Relaxed structures from a DFT study of Rh(cod)Cp adsorbed on Rh(111) precovered with 7.6 O per nm²

They can include metastable forms and reference structures, such as a clean host or a free molecule. Learned potentials proposed many of the starting structures, and made any amorphous part.

A slab (O12Rh100), relaxed in rev-vdW-DF2 with the first 50 atoms held:
112
Lattice="13.4753 0 0 -6.7377 11.67 0 0 0 27.5" pbc="T T F"
Rh 0 1.556 6
Rh 2.695 1.556 6
Rh 5.39 1.556 6
Rh 8.085 1.556 6
Rh 10.78 1.556 6
Rh -1.347 3.89 6
Rh 1.348 3.89 6
Rh 4.043 3.89 6
Rh 6.738 3.89 6
Rh 9.433 3.89 6
Rh -2.695 6.224 6
Rh 0 6.224 6
Rh 2.695 6.224 6
Rh 5.39 6.224 6
Rh 8.085 6.224 6
Rh -4.043 8.558 6
Rh -1.347 8.558 6
Rh 1.348 8.558 6
Rh 4.043 8.558 6
Rh 6.738 8.558 6
Rh -5.39 10.892 6
Rh -2.695 10.892 6
Rh 0 10.892 6
Rh 2.695 10.892 6
Rh 5.39 10.892 6
Rh 1.348 0.778 8.2
Rh 4.043 0.778 8.2
Rh 6.738 0.778 8.2
Rh 9.433 0.778 8.2
Rh 12.128 0.778 8.2
Rh 0 3.112 8.2
Rh 2.695 3.112 8.2
Rh 5.39 3.112 8.2
Rh 8.085 3.112 8.2
Rh 10.78 3.112 8.2
Rh -1.347 5.446 8.2
Rh 1.348 5.446 8.2
Rh 4.043 5.446 8.2
Rh 6.738 5.446 8.2
Rh 9.433 5.446 8.2
Rh -2.695 7.78 8.2
Rh 0 7.78 8.2
Rh 2.695 7.78 8.2
Rh 5.39 7.78 8.2
Rh 8.085 7.78 8.2
Rh -4.043 10.114 8.2
Rh -1.347 10.114 8.2
Rh 1.348 10.114 8.2
Rh 4.043 10.114 8.2
Rh 6.738 10.114 8.2
Rh -1.347 2.336 10.327
Rh 6.742 2.327 10.325
Rh -2.693 4.676 10.338
Rh 2.694 9.35 10.344
Rh 8.074 9.337 10.338
Rh 2.704 0.01 10.379
Rh 8.081 0.001 10.376
Rh 10.775 0.015 10.38
Rh 1.337 2.327 10.352
Rh 4.048 2.342 10.367
Rh 9.42 2.33 10.434
Rh -0.002 4.663 10.379
Rh 2.687 4.681 10.357
Rh 5.393 4.658 10.371
Rh 8.095 4.667 10.405
Rh -4.047 7.014 10.367
Rh -1.36 7.01 10.38
Rh 1.348 6.995 10.355
Rh 4.048 7.017 10.364
Rh 6.728 6.988 10.382
Rh -2.708 9.332 10.369
Rh 0.003 9.331 10.373
Rh 5.388 9.338 10.395
Rh -1.348 11.667 10.397
Rh 6.739 11.652 10.37
Rh 0.041 1.529 12.541
Rh -0.056 6.185 12.52
Rh 2.705 1.574 12.555
Rh 5.386 1.584 12.582
Rh -1.288 3.911 12.603
Rh 1.28 3.88 12.597
Rh 4.012 3.881 12.65
Rh 6.75 3.858 12.558
Rh 5.39 6.188 12.573
Rh -2.678 6.296 12.609
Rh -1.338 8.51 12.592
Rh 1.328 8.506 12.553
Rh 6.688 8.529 12.574
Rh 0.018 10.842 12.638
Rh -5.374 10.927 12.56
Rh 2.705 10.923 12.649
Rh 8.084 1.552 12.71
Rh 10.82 1.586 12.679
Rh 9.468 3.909 12.673
Rh 2.654 6.209 12.684
Rh 8.016 6.205 12.665
Rh -4.067 8.585 12.71
Rh 4.052 8.55 12.671
Rh -2.677 10.938 12.683
Rh 5.478 10.861 12.659
O 12.268 0.796 13.85
O 9.485 5.523 13.84
O 6.645 2.408 13.872
O 2.576 3.058 13.852
O 10.885 3.179 13.867
O 4.114 5.454 13.861
O 2.585 7.807 13.858
O 7.953 7.805 13.869
O -1.321 10.016 13.868
O 4.079 10.119 13.862
O -4.118 10.223 13.876
O 1.355 11.625 13.902
